Relaxed point defects in SiZnIr2 (Fm-3m)

Each is one defect in a periodic cell, named by the atoms that it adds and removes. Nearby atoms may have rearranged, and its site needn't be the most stable one. Unless it was free, the lattice is the bulk crystal's, which may come from another functional.

One interstitial H atom (HIr16Si8Zn8), relaxed in r2SCAN with the lattice free:
33
Lattice="-6.35 0.1033 5.7867 0 5.89 5.89 -0.0001 5.6833 -5.6832" pbc="T T T"
Ir -1.501 4.317 -1.384
Ir -1.544 7.242 -1.364
Zn -3.08 5.782 0.081
Ir -1.811 1.475 1.457
Ir -1.544 4.336 1.541
Ir -4.801 4.4 1.477
Ir -4.533 7.261 1.561
Ir -1.509 7.261 1.561
Ir -1.544 10.186 1.581
Zn -3.264 2.954 2.937
Zn -6.347 5.896 2.927
Si -3.166 5.838 2.984
Zn -3.08 8.741 3.04
Ir -4.801 1.495 4.382
Ir -4.844 4.42 4.402
Ir -1.814 4.42 4.402
Ir -4.801 7.345 4.422
Ir -1.544 7.281 4.486
Ir -4.531 10.206 4.506
Si -3.166 3.002 5.82
Zn -6.347 2.944 5.878
Si -6.347 5.888 5.871
Zn -3.264 5.885 5.868
Zn -6.347 8.844 5.868
Si -3.179 8.788 5.924
Si -6.347 0.301 5.966
Ir -4.801 4.44 7.328
Ir -4.835 7.365 7.347
Si -6.347 2.856 8.522
Zn -6.347 5.885 8.827
Si -3.179 5.941 8.771
Si -6.347 8.842 8.824
H -6.347 4.523 10.189
